Relaxed crystal structures

KAgCuNbSe4 (Ama2), relaxed in r2SCAN+rVV10:
{"group": "Ama2", "cell": {"a": 7.868, "b": 19.417, "c": 5.664}, "sites": [["K", "4b", 0.25, 0.178, 0], ["Ag", "4a", 0, 0, 0.2885], ["Cu", "4b", 0.25, 0.3818, 0.2412], ["Nb", "4b", 0.25, 0.3837, 0.7409], ["Se", "4b", 0.25, 0.2828, 0.4958], ["Se", "4b", 0.25, 0.4852, 0.4776], ["Se", "8c", 0.0005, 0.1201, 0.4955]]}

Sr2CuH5 (Ama2), relaxed in r2SCAN+rVV10:
{"group": "Ama2", "cell": {"a": 7.301, "b": 13.212, "c": 4.478}, "sites": [["Sr", "4a", 0, 0, 0], ["Sr", "4b", 0.25, 0.2123, 0.4804], ["Cu", "4b", 0.25, 0.8921, 0.4935], ["H", "4b", 0.25, 0.8874, 0.8464], ["H", "4b", 0.25, 0.0129, 0.4191], ["H", "4b", 0.25, 0.1284, 0.9639], ["H", "8c", 0.0718, 0.8382, 0.3469]]}

Ba2CuH5 (Ama2), relaxed in r2SCAN+rVV10:
{"group": "Ama2", "cell": {"a": 7.82, "b": 14.223, "c": 4.631}, "sites": [["Ba", "4a", 0, 0, 0], ["Ba", "4b", 0.25, 0.2161, 0.4885], ["Cu", "4b", 0.25, 0.8937, 0.5106], ["H", "4b", 0.25, 0.8885, 0.8571], ["H", "4b", 0.25, 0.0081, 0.4525], ["H", "4b", 0.25, 0.1297, 0.9815], ["H", "8c", 0.0794, 0.8422, 0.3833]]}

BaSrCuH5 (Ama2), relaxed in r2SCAN+rVV10:
{"group": "Ama2", "cell": {"a": 7.483, "b": 13.734, "c": 4.634}, "sites": [["Sr", "4a", 0, 0, 0], ["Ba", "4b", 0.25, 0.215, 0.4613], ["Cu", "4b", 0.25, 0.9004, 0.4836], ["H", "4b", 0.25, 0.8978, 0.8266], ["H", "4b", 0.25, 0.0141, 0.3884], ["H", "4b", 0.25, 0.1237, 0.9496], ["H", "8c", 0.0787, 0.8455, 0.3422]]}

BaLaCuH4O (Ama2), relaxed in r2SCAN:
{"group": "Ama2", "cell": {"a": 7.351, "b": 14.079, "c": 4.574}, "sites": [["La", "4a", 0, 0, 0], ["Ba", "4b", 0.25, 0.2033, 0.4788], ["Cu", "4b", 0.25, 0.8952, 0.4895], ["H", "4b", 0.25, 0.8903, 0.8391], ["H", "4b", 0.25, 0.0056, 0.4242], ["O", "4b", 0.25, 0.1038, 0.9526], ["H", "8c", 0.0763, 0.8478, 0.3396]]}

BaCaCuH5 (Ama2), relaxed in r2SCAN+rVV10:
{"group": "Ama2", "cell": {"a": 7.47, "b": 13.211, "c": 4.372}, "sites": [["Ba", "4a", 0, 0, 0], ["Ca", "4b", 0.25, 0.2125, 0.5144], ["Cu", "4b", 0.25, 0.8787, 0.5164], ["H", "4b", 0.25, 0.8704, 0.8804], ["H", "4b", 0.25, 0.0067, 0.4842], ["H", "4b", 0.25, 0.1415, -0.003], ["H", "8c", 0.063, 0.8333, 0.3825]]}

Ba2CuH4Cl (Ama2), relaxed in r2SCAN:
{"group": "Ama2", "cell": {"a": 7.929, "b": 16.727, "c": 4.655}, "sites": [["Ba", "4a", 0, 0, 0], ["Ba", "4b", 0.25, 0.2572, 0.4818], ["Cu", "4b", 0.25, 0.8943, 0.5215], ["H", "4b", 0.25, 0.9047, 0.8735], ["H", "4b", 0.25, -0.0136, 0.4198], ["Cl", "4b", 0.25, 0.1396, 0.9777], ["H", "8c", 0.0874, 0.8353, 0.4551]]}

BaSrCuH4F (Ama2), relaxed in r2SCAN+rVV10:
{"group": "Ama2", "cell": {"a": 7.458, "b": 13.861, "c": 4.601}, "sites": [["Sr", "4a", 0, 0, 0], ["Ba", "4b", 0.25, 0.2134, 0.4619], ["Cu", "4b", 0.25, 0.8976, 0.4904], ["H", "4b", 0.25, 0.8956, 0.8371], ["H", "4b", 0.25, 0.0103, 0.4069], ["F", "4b", 0.25, 0.1206, 0.9493], ["H", "8c", 0.0796, 0.8419, 0.3517]]}

KLaCuH5 (Ama2), relaxed in r2SCAN:
{"group": "Ama2", "cell": {"a": 7.599, "b": 14.347, "c": 4.222}, "sites": [["La", "4a", 0, 0, 0], ["K", "4b", 0.25, 0.2216, 0.4855], ["Cu", "4b", 0.25, 0.9089, 0.5131], ["H", "4b", 0.25, 0.9052, 0.9006], ["H", "4b", 0.25, 0.0175, 0.4261], ["H", "4b", 0.25, 0.1064, 0.972], ["H", "8c", 0.0549, 0.8742, 0.4213]]}

NaLaCuH5 (Ama2), relaxed in r2SCAN+rVV10:
{"group": "Ama2", "cell": {"a": 7.524, "b": 13.014, "c": 3.968}, "sites": [["La", "4a", 0, 0, 0], ["Na", "4b", 0.25, 0.2105, 0.5027], ["Cu", "4b", 0.25, 0.8911, 0.5261], ["H", "4b", 0.25, 0.8868, 0.9537], ["H", "4b", 0.25, 0.0146, 0.4728], ["H", "4b", 0.25, 0.1187, 0.993], ["H", "8c", 0.0405, 0.8669, 0.4675]]}

Ca2CuH5 (Ama2), relaxed in r2SCAN+rVV10:
{"group": "Ama2", "cell": {"a": 6.803, "b": 12.248, "c": 4.358}, "sites": [["Ca", "4a", 0, 0, 0], ["Ca", "4b", 0.25, 0.2084, 0.4744], ["Cu", "4b", 0.25, 0.8897, 0.4785], ["H", "4b", 0.25, 0.8859, 0.837], ["H", "4b", 0.25, 0.0171, 0.3822], ["H", "4b", 0.25, 0.1257, 0.9397], ["H", "8c", 0.0633, 0.8339, 0.313]]}

CaMgCuH5 (Ama2), relaxed in r2SCAN:
{"group": "Ama2", "cell": {"a": 6.212, "b": 11.758, "c": 4.455}, "sites": [["Mg", "4a", 0, 0, 0], ["Ca", "4b", 0.25, 0.2036, 0.4575], ["Cu", "4b", 0.25, 0.8939, 0.4418], ["H", "4b", 0.25, 0.8925, 0.7917], ["H", "4b", 0.25, 0.0191, 0.3113], ["H", "4b", 0.25, 0.1078, 0.8906], ["H", "8c", 0.061, 0.835, 0.2516]]}

SrCaCuH5 (Ama2), relaxed in r2SCAN+rVV10:
{"group": "Ama2", "cell": {"a": 6.969, "b": 12.762, "c": 4.491}, "sites": [["Ca", "4a", 0, 0, 0], ["Sr", "4b", 0.25, 0.2107, 0.4593], ["Cu", "4b", 0.25, 0.8973, 0.4704], ["H", "4b", 0.25, 0.8959, 0.8192], ["H", "4b", 0.25, 0.0168, 0.3571], ["H", "4b", 0.25, 0.1219, 0.9352], ["H", "8c", 0.0709, 0.8408, 0.3071]]}
